Relaxed point defects in Ga2In4SbAs5 (Pmm2)

Each is one defect in a periodic cell, named by the atoms that it adds and removes. Nearby atoms may have rearranged, and its site needn't be the most stable one. Unless it was free, the lattice is the bulk crystal's, which may come from another functional.

One interstitial Sb atom (As20Ga8In16Sb5, charge +3), loosely relaxed in r2SCAN:
49
Lattice="-8.5313 0 6.0542 8.5313 0 6.0542 0 12.7827 0" pbc="T T T"
In 0.006 4.42 0.096
As -2.153 4.439 1.598
As 2.176 4.417 1.633
As -2.084 8.409 1.564
As 2.12 8.368 1.596
In -2.138 2.266 3.049
Ga -2.073 6.447 2.997
In -2.101 10.573 3.023
Ga 2.172 6.428 3.1
In 2.156 10.484 3.159
In 1.826 2.239 3.281
As -4.267 6.633 4.252
As 0.004 6.401 4.404
As 4.264 6.459 4.449
As -4.264 10.582 4.525
As -4.263 2.144 4.639
As 4.268 2.135 4.555
As -0.023 10.712 4.616
As 4.265 10.646 4.676
As -0.201 2.14 4.801
Ga 4.267 0.005 5.845
Ga -4.266 12.622 5.779
In -4.273 4.674 5.872
Ga 0.016 12.762 5.944
In -0.006 4.418 6.147
In 4.265 4.38 6.057
In -8.512 8.487 6.051
In -0.02 8.487 6.05
In -4.265 8.503 6.162
In 4.266 8.47 6.17
Sb 2.167 0.044 7.431
Sb 6.367 0.043 7.431
Sb -6.414 12.735 7.506
Sb -2.113 12.736 7.505
Sb -4.254 2.185 7.579
As 2.084 8.409 7.617
As -2.178 4.416 7.684
As 2.152 4.439 7.652
As -2.12 8.368 7.651
In 2.142 2.266 9.103
Ga 2.071 6.449 9.05
In 2.103 10.573 9.077
Ga -2.174 6.426 9.156
In -2.156 10.484 9.215
In -1.816 2.244 9.341
As -0.006 6.401 10.458
As 0.025 10.711 10.669
As 0.209 2.14 10.861
Ga -0.011 12.759 12

One interstitial Sb atom (As20Ga8In16Sb5, charge -1), loosely relaxed in r2SCAN:
49
Lattice="-8.5313 0 6.0542 8.5313 0 6.0542 0 12.7827 0" pbc="T T T"
In -0.003 4.143 0.125
In 0.01 8.628 0.114
Sb 2.049 12.78 1.469
As -2.166 4.315 1.693
As 2.109 4.331 1.698
As -2.157 8.461 1.684
As 2.114 8.452 1.699
Ga -2.045 6.39 3.011
Ga 1.985 6.391 3.036
In -2.235 2.211 3.209
In 2.124 2.206 3.202
In -2.233 10.562 3.205
In 2.124 10.574 3.205
As -4.089 6.393 4.307
As 4.039 6.389 4.327
As -0.037 6.39 4.427
As -4.404 2.055 4.656
As -0.052 2.088 4.671
As 4.28 2.081 4.675
As -4.4 10.724 4.657
As -0.053 10.692 4.671
As 4.282 10.7 4.675
Ga -0.056 12.781 5.94
Ga -4.378 -0.001 5.992
Ga 4.3 -0.001 5.973
In -4.43 4.348 5.974
In -4.422 8.434 5.98
In 4.301 8.429 6.048
In -0.046 4.326 6.083
In 4.297 4.351 6.051
In -0.042 8.454 6.082
Sb 2.103 12.781 7.412
As -2.269 4.346 7.505
As -2.262 8.432 7.509
Sb -2.195 12.781 7.454
Sb 6.39 12.78 7.526
As 2.129 4.397 7.583
As 2.133 8.388 7.581
Ga -2.507 6.387 8.779
Ga 2.349 6.394 8.965
In 2.085 2.235 9.081
In -2.201 2.265 9.111
In -2.198 10.516 9.111
In 2.089 10.547 9.084
As -0.048 2.076 10.629
As -0.045 10.702 10.629
Sb -1.296 6.383 10.985
As 1.36 6.388 11.108
Ga -0.047 12.781 11.972

One interstitial Sb atom (As20Ga8In16Sb5, charge -3), loosely relaxed in r2SCAN:
49
Lattice="-8.5313 0 6.0542 8.5313 0 6.0542 0 12.7827 0" pbc="T T T"
In 0.013 4.235 0.038
As 2.134 4.424 1.569
As -2.136 8.35 1.625
As -1.97 4.321 1.772
Ga 1.849 6.598 2.841
In 2.358 2.176 3.03
Ga -2.04 6.373 3.097
In -2.07 10.509 3.065
In 2.266 10.455 3.129
In -2.098 2.14 3.166
Sb 4.594 5.172 3.708
As 3.832 7.627 3.735
As -4.229 6.35 4.379
As 0.161 1.901 4.502
As 0.01 6.384 4.462
As -4.282 2.089 4.632
As -4.21 10.601 4.618
As 0.058 10.625 4.616
As 4.295 2.156 4.841
As 4.289 10.515 4.858
Ga -4.25 12.73 5.841
Ga 4.296 12.728 5.791
In 0.265 4.131 5.859
Ga 0.068 12.696 5.96
In -4.195 4.332 6.119
In -4.305 8.368 6.115
In 0.002 8.46 6.137
In 4.128 7.72 6.376
In 4.397 4.907 6.493
As -1.845 4.187 7.355
As -6.638 8.512 7.354
Sb -6.343 12.7 7.42
Sb -2.146 12.748 7.405
Sb 2.223 12.719 7.45
Sb 6.348 12.754 7.464
As -2.133 8.293 7.648
As 2.124 4.346 7.729
As 2.021 8.38 7.811
Ga -1.745 6.145 8.854
In 2.114 2.16 9.132
In -2.314 10.523 9.117
In -2.208 2.199 9.151
Ga 2.104 6.353 9.172
In 2.132 10.553 9.213
As 0.046 6.337 10.51
As -0.11 10.796 10.572
As -0.026 2.047 10.663
In -0.223 8.568 11.934
Ga -0.027 12.778 12.035

One interstitial Sb atom (As20Ga8In16Sb5, charge +2, atomic moments summing to 0.6 μB), relaxed in r2SCAN:
49
Lattice="-8.5313 0 6.0542 8.5313 0 6.0542 0 12.7827 0" pbc="T T T"
As 2.118 4.43 1.541
As -2.177 4.365 1.599
As -2.112 8.358 1.615
Ga 2.944 6.664 2.603
In 2.145 2.112 3.034
Ga -2.336 6.355 2.982
In -2.082 10.574 3.021
In -2.149 2.191 3.092
In 2.191 10.604 3.134
Sb 1.574 5.074 4.215
As -4.354 6.402 4.413
As 4.582 6.487 4.44
As -4.219 10.73 4.526
As -0.03 2.038 4.633
As -4.287 2.1 4.617
As 0.02 10.634 4.587
As 4.304 10.705 4.643
As 4.204 2.041 4.666
As -0.635 6.267 4.774
Ga -0.001 12.704 5.911
Ga -4.253 12.772 5.884
In -4.175 4.317 6.026
In 4.268 4.292 6.047
In -4.173 8.556 5.968
Ga 4.223 12.757 5.983
In 8.448 4.333 6.068
In 8.5 8.441 6.069
In 0.015 8.497 6.119
In 4.297 8.536 6.123
In -0.275 4.026 6.414
Sb 6.415 0.012 7.408
Sb -6.409 12.728 7.371
Sb -2.14 12.762 7.423
As -6.327 8.575 7.501
Sb 2.092 12.745 7.475
As 2.096 4.411 7.625
As 2.151 8.348 7.635
As -2.124 8.395 7.637
As -2.328 4.326 7.897
In 2.13 2.228 9.11
Ga -1.933 6.446 9.081
Ga 2.126 6.374 9.083
In 2.122 10.515 9.136
In -2.123 10.551 9.13
In -2.177 2.081 9.256
As 0.084 6.387 10.474
As 0.023 2.111 10.683
As -0.003 10.648 10.67
Ga -0.011 12.767 11.913

One interstitial Sb atom (As20Ga8In16Sb5, charge -2, atomic moments summing to 0.5 μB), loosely relaxed in r2SCAN:
49
Lattice="-8.5313 0 6.0542 8.5313 0 6.0542 0 12.7827 0" pbc="T T T"
In -0.015 4.137 0.102
In -0.009 8.644 0.099
Sb 2.049 12.78 1.481
As -2.139 4.304 1.714
As 2.074 4.319 1.699
As -2.135 8.472 1.71
As 2.076 8.463 1.701
Ga -2.029 6.389 3.003
Ga 1.954 6.391 3
In -2.228 2.205 3.229
In 2.132 2.209 3.221
In -2.228 10.57 3.225
In 2.133 10.57 3.224
As -4.085 6.391 4.292
As 4.014 6.387 4.297
As -0.034 6.39 4.415
As -4.411 2.073 4.66
As -0.045 2.078 4.693
As 4.299 2.104 4.685
As -4.409 10.705 4.661
As -0.047 10.7 4.693
As 4.3 10.676 4.686
As -7.148 6.392 5.089
Ga 4.319 -0.001 5.951
In -4.467 4.38 5.985
In -4.465 8.399 5.988
Ga -4.401 12.781 5.969
Ga -0.055 12.78 5.967
In -0.039 4.333 6.083
In 4.342 4.398 6.066
In -0.038 8.446 6.084
In 4.347 8.378 6.062
Sb -2.224 12.781 7.441
Sb 2.13 12.781 7.398
As -2.275 4.353 7.491
As -2.273 8.423 7.494
Sb 6.393 12.781 7.531
As 2.145 4.406 7.571
As 2.149 8.377 7.569
Ga -2.49 6.387 8.791
Ga 2.33 6.393 8.982
In 2.093 2.24 9.058
In -2.199 2.27 9.09
In -2.201 10.51 9.088
In 2.095 10.541 9.059
As -0.041 2.07 10.603
As -0.042 10.712 10.6
Sb -1.355 6.39 11.04
Ga -0.044 -0.001 11.972

One interstitial As atom (As21Ga8In16Sb4, charge +1), loosely relaxed in r2SCAN:
49
Lattice="-8.5313 0 6.0542 8.5313 0 6.0542 0 12.7827 0" pbc="T T T"
In 0.029 8.432 0.083
As -2.089 4.552 1.517
As 2.159 8.34 1.62
As -2.132 8.375 1.586
As 2.155 4.383 1.65
Sb 1.902 12.695 1.704
In -1.988 2.343 2.86
In -2.108 10.568 2.992
Ga -2.156 6.438 3.074
Ga 2.169 6.371 3.075
In 2.001 2.287 3.248
In 2.122 10.392 3.234
As -4.267 2.379 4.14
As -0.014 6.435 4.384
As 4.265 6.409 4.438
As -4.266 6.394 4.454
As -4.265 10.683 4.514
As 4.266 2.147 4.645
As -0.074 10.622 4.65
As -0.148 2.194 4.718
As 4.266 10.681 4.704
Ga -4.268 0.221 5.193
Ga -0.086 12.775 5.818
Ga 4.266 0.056 5.924
In -4.265 4.218 6.096
In 4.265 4.348 6.104
In -8.45 4.451 6.11
In -0.082 4.45 6.108
In -0.029 8.431 6.137
In -4.265 8.498 6.098
In 4.266 8.45 6.114
Sb 2.057 0.023 7.377
Sb 6.477 0.025 7.376
As -4.262 0.998 7.408
As 2.087 4.552 7.57
As 2.132 8.375 7.639
As -2.153 4.385 7.704
As -2.158 8.341 7.675
Sb -1.896 12.695 7.76
In 1.986 2.343 8.912
In 2.108 10.567 9.047
Ga -2.168 6.372 9.13
Ga 2.156 6.438 9.128
In -2 2.289 9.303
In -2.121 10.392 9.29
As 0.014 6.435 10.439
As 0.075 10.623 10.706
As 0.148 2.196 10.773
Ga 0.089 12.778 11.873

One interstitial As atom (As21Ga8In16Sb4, charge +3), loosely relaxed in r2SCAN:
49
Lattice="-8.5313 0 6.0542 8.5313 0 6.0542 0 12.7827 0" pbc="T T T"
In -0.021 4.422 0.103
As -2.176 4.421 1.61
As 2.145 4.427 1.599
As -2.1 8.352 1.564
As 2.114 8.37 1.599
Ga -2.099 6.409 3.034
In -2.056 10.529 2.994
In -2.063 2.257 3.071
Ga 2.151 6.41 3.082
In 2.194 10.489 3.147
In 2.004 2.3 3.179
As -4.266 6.485 4.327
As 0.006 6.397 4.403
As 4.267 6.422 4.422
As -4.264 10.419 4.455
As -4.265 2.067 4.63
As 4.265 2.105 4.568
As 0.006 10.708 4.607
As -0.056 2.184 4.72
As 4.266 10.665 4.707
Ga -4.266 12.486 5.618
Ga 0.048 0.032 5.855
Ga 4.265 0.033 5.886
In 4.266 4.341 6.049
In -4.264 4.557 6.041
In 4.265 8.433 6.142
In -8.524 8.472 6.054
In -0.007 8.473 6.053
In 0.021 4.423 6.156
In -4.265 8.4 6.177
As -4.265 1.753 7.266
Sb -2.103 12.746 7.45
Sb 2.141 0.028 7.453
Sb 6.391 0.028 7.453
Sb -6.427 12.748 7.452
As 2.099 8.353 7.619
As -2.144 4.425 7.654
As 2.176 4.419 7.664
As -2.113 8.37 7.654
In 2.058 10.529 9.05
In 2.064 2.256 9.126
Ga -2.15 6.41 9.135
Ga 2.098 6.408 9.087
In -2.004 2.296 9.234
In -2.192 10.488 9.203
As -0.006 6.397 10.458
As -0.005 10.708 10.662
As 0.057 2.183 10.774
Ga -0.046 0.031 11.91

One interstitial As atom (As21Ga8In16Sb4, charge -1), loosely relaxed in r2SCAN:
49
Lattice="-8.5313 0 6.0542 8.5313 0 6.0542 0 12.7827 0" pbc="T T T"
In -0.052 4.224 0.069
In -0.04 8.558 0.07
As -2.174 4.344 1.677
As 2.076 4.346 1.673
As -2.168 8.432 1.673
As 2.083 8.435 1.678
Ga -2.085 6.389 3.04
Ga 1.987 6.389 3.039
In -2.214 2.22 3.18
In 2.131 2.224 3.177
In -2.213 10.555 3.178
In 2.131 10.559 3.18
As -4.139 6.39 4.349
As 4.044 6.388 4.344
As -0.049 6.388 4.429
As -4.371 2.08 4.659
As -0.041 2.092 4.661
As 4.284 2.083 4.661
As -4.369 10.698 4.659
As -0.042 10.687 4.662
As 4.285 10.699 4.662
Ga -0.045 12.781 5.932
Ga 4.287 -0.001 5.961
In -4.393 4.345 6.042
In 4.298 4.349 6.042
In -4.389 8.434 6.044
In 4.304 8.43 6.038
Ga -4.371 12.78 5.961
In -0.046 4.325 6.087
In -0.044 8.452 6.086
Sb 2.106 -0.001 7.428
Sb -2.191 12.779 7.432
Sb -6.471 -0.001 7.513
Sb 6.384 12.78 7.515
As -2.231 4.38 7.569
As 2.137 4.385 7.574
As -2.227 8.395 7.571
As 2.142 8.398 7.569
Ga -2.439 6.386 8.931
Ga 2.347 6.394 8.936
In -2.186 2.247 9.104
In 2.097 2.247 9.101
In -2.185 10.531 9.103
In 2.099 10.534 9.101
As -0.044 2.091 10.639
As -0.043 10.691 10.638
As -1.306 6.39 11.003
As 1.196 6.392 11.002
Ga -0.045 -0.001 11.977

One interstitial As atom (As21Ga8In16Sb4, charge -3), loosely relaxed in r2SCAN:
49
Lattice="-8.5313 0 6.0542 8.5313 0 6.0542 0 12.7827 0" pbc="T T T"
In 0.05 4.246 0.09
As 2.171 4.436 1.621
As -2.147 8.35 1.629
As -1.997 4.327 1.741
Ga 1.839 6.595 2.872
In -2.106 2.145 3.144
In 2.348 2.193 3.065
Ga -2.059 6.363 3.091
In -2.086 10.517 3.068
In 2.227 10.48 3.112
As 4.666 5.205 3.676
As 3.919 7.469 3.663
As -4.244 6.347 4.386
As 0.137 1.912 4.518
As -0.015 6.38 4.468
As -4.28 2.091 4.635
As -4.22 10.604 4.632
As 0.039 10.631 4.629
As 4.306 2.194 4.837
As 4.25 10.496 4.836
Ga 4.274 12.738 5.763
In 0.251 4.138 5.891
Ga -4.249 12.737 5.857
Ga 0.052 12.704 5.978
In -4.194 4.331 6.131
In -4.3 8.364 6.129
In -0.012 8.456 6.147
In 4.432 4.939 6.324
In 4.136 7.771 6.312
As -1.86 4.184 7.38
As -6.633 8.506 7.384
Sb -6.346 12.73 7.434
Sb -2.154 12.745 7.437
Sb 6.338 12.75 7.443
Sb 2.22 12.729 7.452
As 2.183 4.347 7.68
As -2.134 8.254 7.673
As 2.036 8.368 7.796
Ga -1.794 6.094 8.925
In 2.118 2.184 9.124
Ga 2.103 6.331 9.146
In -2.319 10.495 9.121
In -2.201 2.214 9.168
In 2.133 10.549 9.2
As 0.057 6.324 10.522
As -0.108 10.786 10.574
As -0.009 2.071 10.681
Ga -0.021 -0.001 12.028
In -0.215 8.564 11.952

One interstitial As atom (As21Ga8In16Sb4, charge +2, atomic moments summing to 0.6 μB), loosely relaxed in r2SCAN:
49
Lattice="-8.5313 0 6.0542 8.5313 0 6.0542 0 12.7827 0" pbc="T T T"
In 0.006 8.453 0.047
In 0.036 4.444 0.081
As 2.142 4.416 1.634
As -2.13 4.503 1.553
As -2.128 8.361 1.586
As 2.129 8.352 1.605
Sb 1.954 12.732 1.558
In -2.045 2.306 2.929
In -2.097 10.547 3.001
Ga -2.14 6.422 3.07
Ga 2.152 6.396 3.078
In 1.991 2.318 3.225
In 2.166 10.44 3.171
As -4.265 2.236 4.35
As -4.265 6.39 4.423
As -0.006 6.423 4.396
As 4.266 6.428 4.423
As -4.266 10.559 4.531
As 4.266 2.137 4.624
As -0.031 10.656 4.612
As -0.126 2.201 4.708
As 4.266 10.681 4.696
Ga -4.267 0.01 5.364
Ga 0.004 0.013 5.786
Ga 4.266 0.047 5.905
In -4.266 4.31 6.101
In -0.036 4.444 6.135
In 4.266 4.365 6.073
In -4.265 8.408 6.145
In 4.266 8.447 6.122
In -0.005 8.454 6.102
Sb 2.09 0.017 7.405
Sb 6.443 0.018 7.406
As -4.265 1.26 7.477
As 2.131 4.503 7.607
As 2.129 8.361 7.64
Sb -1.952 12.733 7.612
As -2.142 4.417 7.688
As -2.129 8.352 7.659
In 2.046 2.305 8.983
Ga -2.151 6.396 9.133
Ga 2.14 6.421 9.124
In 2.097 10.547 9.055
In -2.166 10.441 9.225
In -1.99 2.319 9.28
As 0.007 6.423 10.45
As 0.031 10.655 10.666
As 0.127 2.201 10.762
Ga -0.004 0.013 11.841

One interstitial As atom (As21Ga8In16Sb4, charge -2, atomic moments summing to 0.5 μB), loosely relaxed in r2SCAN:
49
Lattice="-8.5313 0 6.0542 8.5313 0 6.0542 0 12.7827 0" pbc="T T T"
In 0.064 4.246 0.088
As 2.175 4.443 1.638
As -2.146 8.308 1.609
As -2.003 4.341 1.73
Ga 1.813 6.591 2.89
In -2.105 2.146 3.135
In 2.341 2.198 3.073
Ga -2.093 6.352 3.103
In -2.109 10.497 3.052
In 2.215 10.487 3.115
As 4.686 5.215 3.715
As 3.887 7.479 3.714
As -4.249 6.347 4.405
As 0.131 1.921 4.519
As -0.047 6.377 4.463
As -4.272 2.091 4.631
As -4.224 10.604 4.631
As 0.023 10.614 4.615
As 4.317 2.159 4.825
As 4.25 10.538 4.827
Ga 4.278 12.741 5.826
In 0.224 4.145 5.889
Ga -4.248 12.738 5.857
Ga 0.031 12.695 5.953
In -4.199 4.318 6.13
In -4.299 8.377 6.128
In -0.03 8.449 6.141
In 4.424 4.745 6.272
In 4.139 7.958 6.271
As -1.873 4.195 7.402
As -6.624 8.499 7.402
Sb -6.338 12.734 7.438
Sb -2.156 12.741 7.438
Sb 2.191 12.733 7.447
Sb 6.369 12.744 7.444
As 2.179 4.388 7.663
As -2.141 8.253 7.689
As 2.035 8.356 7.783
Ga -1.774 6.106 8.942
In 2.144 2.2 9.108
In -2.305 10.495 9.128
In -2.178 2.205 9.168
Ga 2.127 6.344 9.156
In 2.14 10.55 9.191
As 0.083 6.317 10.518
As -0.096 10.775 10.575
As 0.013 2.079 10.67
In -0.19 8.549 11.944
Ga 0.002 -0.001 12.012

In in place of one Ga atom (As20Ga7In17Sb4, charge -2), relaxed in r2SCAN:
48
Lattice="-8.5313 0 6.0542 8.5313 0 6.0542 0 12.7827 0" pbc="T T T"
In 0.116 8.424 0.102
As -2.11 4.424 1.635
As -2.099 8.432 1.598
As 2.132 8.016 1.739
In 2.133 10.371 2.91
In -2.098 2.2 3.04
In 2.133 2.274 3.029
Ga -2.23 6.467 3.049
In -2.115 10.549 3.15
In 2.131 5.399 3.887
As -4.301 6.403 4.398
As -0.278 6.507 4.502
As 4.542 6.507 4.5
As -4.213 2.053 4.596
As -0.004 2.119 4.616
As 4.268 2.119 4.616
As -4.292 10.622 4.631
As 0.078 10.713 4.593
As 4.187 10.713 4.594
Ga 0.024 0.021 5.888
Ga 4.244 0.021 5.888
Ga -4.278 12.739 5.891
In -4.227 4.296 6.014
In -0.051 4.372 6.081
In 4.314 4.373 6.079
In -0.057 8.546 6.107
In 4.321 8.544 6.107
In -4.382 8.422 6.156
Sb -6.398 12.748 7.448
Sb -2.126 12.741 7.416
Sb 6.391 12.741 7.42
Sb 2.134 0.032 7.467
As -6.399 4.378 7.45
As 2.132 4.398 7.647
As 2.132 8.343 7.619
As -2.158 4.422 7.691
As -2.167 8.431 7.653
In -2.168 2.198 9.094
Ga 2.132 6.358 9.116
Ga -2.033 6.466 9.104
In 2.131 10.527 9.09
In 2.132 2.27 9.191
In -2.153 10.549 9.203
As 0.035 6.403 10.455
As -0.053 2.051 10.651
As 0.024 10.624 10.686
Ga 0.011 12.739 11.951
In -0.041 4.294 12.068

In in place of one Ga atom (As20Ga7In17Sb4, charge -4), relaxed in r2SCAN:
48
Lattice="-8.5313 0 6.0542 8.5313 0 6.0542 0 12.7827 0" pbc="T T T"
In 0.019 4.344 0.108
In 0.002 8.422 0.101
As 2.132 4.627 1.689
As 2.121 8.145 1.683
In 2.14 2.299 2.914
Ga -2.437 6.402 2.855
In 2.14 10.465 2.923
In -2.141 2.305 3.085
In -2.137 10.462 3.081
In 2.171 6.412 4.152
As -0.522 6.412 4.285
As 4.877 6.388 4.25
As -4.317 6.384 4.443
As 0.054 2.096 4.538
As 0.052 10.683 4.545
As 4.217 2.102 4.55
As 4.218 10.693 4.553
As -4.233 2.106 4.676
As -4.234 10.658 4.672
Ga 0.012 0.003 5.85
In 4.063 4.432 5.842
In 4.01 8.357 5.824
Ga 4.258 0.007 5.858
In 0.203 4.404 5.861
In 0.154 8.397 5.911
Ga -4.206 12.772 5.911
In -4.294 4.344 6.158
In -4.298 8.423 6.157
Sb -6.396 12.771 7.379
Sb 2.131 0.011 7.464
As -1.969 4.349 7.496
As 6.24 4.372 7.518
As -2 8.418 7.534
As 6.213 8.415 7.492
Sb -2.082 12.777 7.466
Sb 6.347 12.779 7.483
As 2.139 4.407 7.733
As 2.122 8.381 7.751
Ga -1.762 6.366 8.888
In -2.129 2.297 9.137
In 2.129 2.263 9.231
Ga 2.152 6.388 9.217
In -2.128 10.488 9.153
In 2.125 10.539 9.226
As 0.094 6.379 10.497
As -0.038 2.107 10.733
As -0.034 10.669 10.74
Ga -0.064 12.781 11.981

In in place of one Sb atom (As20Ga8In17Sb3, charge +2), relaxed in r2SCAN:
48
Lattice="-8.5313 0 6.0542 8.5313 0 6.0542 0 12.7827 0" pbc="T T T"
In -0.052 4.38 0.102
In -0.052 8.406 0.101
In 2.1 12.778 1.495
As -2.194 4.427 1.622
As 2.107 4.523 1.593
As 2.106 8.259 1.593
As -2.194 8.357 1.623
In 2.11 2.357 2.97
In 2.108 10.422 2.976
In -2.136 2.272 3.109
Ga -2.161 6.392 3.085
Ga 2.106 6.391 3.143
In -2.136 10.512 3.109
As -4.281 6.393 4.431
As -0.034 6.391 4.439
As 4.245 6.391 4.44
As 0.007 2.118 4.607
As 4.212 2.117 4.607
As 0.006 10.664 4.61
As 4.212 10.666 4.608
As -4.323 2.156 4.668
As -4.323 10.631 4.67
Ga -3.943 0.003 5.687
Ga 0.013 0 5.852
Ga 4.205 0.001 5.852
In -0.001 4.336 6.108
In 4.214 4.335 6.108
In -0.002 8.445 6.11
In 4.215 8.448 6.108
In -4.267 4.381 6.155
In -4.268 8.405 6.155
Sb 2.109 0.001 7.437
Sb -2.098 0.001 7.503
Sb 6.318 0 7.505
As -2.125 4.429 7.675
As 2.106 4.42 7.687
As -2.126 8.355 7.676
As 2.107 8.364 7.687
In 2.108 2.221 9.111
Ga -2.16 6.392 9.14
Ga 2.105 6.392 9.148
In 2.108 10.562 9.112
In -2.177 2.272 9.16
In -2.177 10.512 9.16
As -0.039 6.392 10.488
As 0.008 2.155 10.722
As 0.008 10.632 10.723
Ga -0.366 0.002 11.746

In in place of one Sb atom (As20Ga8In17Sb3, charge +4), relaxed in r2SCAN:
48
Lattice="-8.5313 0 6.0542 8.5313 0 6.0542 0 12.7827 0" pbc="T T T"
In -0.037 4.373 0.052
In -0.036 8.411 0.052
As 2.139 4.444 1.531
As 2.139 8.339 1.531
As -2.149 4.462 1.589
As -2.148 8.321 1.589
In 0.747 0 2.416
In -2.219 2.314 3.046
Ga 2.158 6.391 3.021
In -2.219 10.469 3.045
Ga -2.154 6.392 3.086
In 2.2 2.621 3.338
In 2.201 10.162 3.338
As -4.273 6.392 4.414
As 0.021 6.393 4.352
As 4.279 6.392 4.364
As -0.06 2.092 4.597
As 4.363 2.117 4.633
As -4.327 2.151 4.64
As -4.326 10.632 4.64
As -0.06 10.692 4.596
As 4.363 10.665 4.633
Ga -3.904 0.001 5.612
Ga 4.156 0 5.822
Ga 0.012 0 5.929
In -4.214 4.366 6.109
In 0.032 4.406 6.09
In 4.269 4.386 6.09
In -4.214 8.418 6.109
In 0.032 8.377 6.092
In 4.269 8.397 6.091
Sb 2.127 0 7.437
Sb -2.116 0.001 7.476
Sb 6.299 0.001 7.467
As -2.096 4.436 7.637
As 2.149 4.42 7.64
As -2.096 8.349 7.638
As 2.149 8.365 7.64
In 2.127 2.242 9.081
In -2.078 2.281 9.088
Ga -2.097 6.392 9.109
Ga 2.137 6.392 9.099
In -2.078 10.504 9.088
In 2.128 10.542 9.081
As 0.018 6.392 10.458
As 0.04 2.159 10.69
As 0.04 10.626 10.691
Ga -0.382 0.001 11.649

In in place of one Sb atom (As20Ga8In17Sb3, charge -2), loosely relaxed in r2SCAN:
48
Lattice="-8.5313 0 6.0542 8.5313 0 6.0542 0 12.7827 0" pbc="T T T"
As -2.098 4.421 1.587
As 2.134 4.371 1.629
As -2.099 8.363 1.587
As 2.133 8.412 1.629
In 2.134 2.091 3.03
Ga 2.135 6.391 2.994
In 2.133 10.693 3.03
In -2.086 2.224 3.05
Ga -2.112 6.392 3.052
In -2.087 10.559 3.05
As -4.27 6.393 4.4
As 0.013 6.392 4.421
As 4.254 6.392 4.424
As -4.223 2.115 4.57
As 0.013 2.12 4.645
As 4.253 2.12 4.645
As -4.224 10.67 4.57
As 0.012 10.664 4.645
As 4.253 10.665 4.645
Ga -4.34 0.002 5.888
Ga -0.026 0.001 5.929
Ga 4.285 0.001 5.929
In -8.493 4.307 6.07
In -4.302 4.309 6.069
In -0.019 4.319 6.099
In 4.285 4.319 6.1
In -8.494 8.478 6.07
In -4.302 8.476 6.07
In -0.019 8.465 6.099
In 4.284 8.466 6.1
In -6.396 0 7.363
Sb -2.175 0.001 7.403
Sb 2.13 0.001 7.431
Sb 6.438 0 7.399
As -2.166 4.423 7.642
As 2.133 4.41 7.643
As -2.167 8.362 7.642
As 2.132 8.375 7.643
In -2.178 2.226 9.106
In 2.134 2.227 9.137
Ga -2.152 6.392 9.11
Ga 2.131 6.393 9.086
In -2.179 10.559 9.106
In 2.133 10.558 9.138
As 0.005 6.392 10.457
As -0.04 2.114 10.625
As -0.041 10.671 10.625
Ga 0.077 0.001 11.945

In in place of one Sb atom (As20Ga8In17Sb3, charge +3, atomic moments summing to 0.5 μB), relaxed in r2SCAN:
48
Lattice="-8.5313 0 6.0542 8.5313 0 6.0542 0 12.7827 0" pbc="T T T"
In -0.037 4.378 0.087
In -0.038 8.406 0.089
As -2.168 4.436 1.609
As 2.13 4.47 1.574
As -2.17 8.348 1.609
As 2.13 8.314 1.574
In 1.125 0.001 1.985
In -2.163 2.301 3.111
Ga -2.156 6.392 3.079
Ga 2.136 6.392 3.086
In -2.165 10.483 3.111
In 2.139 2.44 3.159
In 2.138 10.343 3.159
As -4.274 6.392 4.422
As -0.003 6.392 4.394
As 4.263 6.392 4.41
As 4.297 2.119 4.608
As 4.297 10.665 4.607
As -4.327 2.148 4.659
As -0.032 2.115 4.651
As -4.328 10.636 4.66
As -0.033 10.669 4.651
Ga -3.892 0.001 5.649
Ga 4.227 0.001 5.823
Ga 0.034 0.001 5.909
In -4.243 4.375 6.128
In 0.023 4.38 6.104
In 4.244 4.355 6.098
In -4.243 8.408 6.128
In 0.022 8.404 6.104
In 4.243 8.429 6.096
Sb 2.164 0 7.433
Sb -2.081 0.001 7.494
Sb 6.391 0.001 7.507
As -2.112 4.452 7.648
As -2.113 8.332 7.648
As 2.134 4.425 7.665
As 2.134 8.358 7.664
In 2.132 2.23 9.086
In -2.133 2.295 9.096
Ga -2.129 6.392 9.133
Ga 2.129 6.392 9.128
In -2.133 10.489 9.095
In 2.131 10.552 9.086
As -0.006 6.392 10.479
As 0.019 2.177 10.675
As 0.018 10.607 10.676
Ga -0.416 0.001 11.571

In in place of one Sb atom (As20Ga8In17Sb3, charge +1, atomic moments summing to 0.5 μB), loosely relaxed in r2SCAN:
48
Lattice="-8.5313 0 6.0542 8.5313 0 6.0542 0 12.7827 0" pbc="T T T"
In -0.049 4.35 0.075
In -0.049 8.434 0.075
As -2.181 4.409 1.632
As 2.101 4.51 1.587
As 2.101 8.273 1.588
As -2.181 8.375 1.633
In 2.147 2.312 2.937
In 2.146 10.47 2.94
In -2.155 2.233 3.116
Ga -2.159 6.392 3.071
Ga 2.108 6.391 3.125
In -2.155 10.551 3.116
As -4.29 6.392 4.414
As -0.03 6.392 4.437
As 4.247 6.391 4.441
As 0.022 2.104 4.58
As 4.211 2.123 4.61
As 0.021 10.679 4.581
As 4.211 10.66 4.61
As -4.332 2.125 4.689
As -4.333 10.66 4.69
Ga -4.022 0.002 5.843
Ga 0.028 0.001 5.852
Ga 4.205 0 5.856
In -0.005 4.319 6.094
In 4.227 4.328 6.113
In -4.283 4.374 6.13
In -4.284 8.411 6.131
In -0.005 8.463 6.095
In 4.227 8.455 6.113
Sb 2.112 0 7.444
In -6.462 12.781 7.442
Sb -2.056 0.002 7.509
Sb 6.29 0.001 7.479
As -2.138 4.418 7.658
As 2.104 4.403 7.683
As -2.139 8.366 7.658
As 2.105 8.381 7.683
In 2.083 2.216 9.146
Ga -2.159 6.392 9.118
Ga 2.093 6.392 9.126
In 2.083 10.567 9.147
In -2.172 2.271 9.166
In -2.172 10.514 9.165
As -0.045 6.392 10.485
As -0.031 2.125 10.723
As -0.032 10.659 10.723
Ga -0.176 0.001 11.942
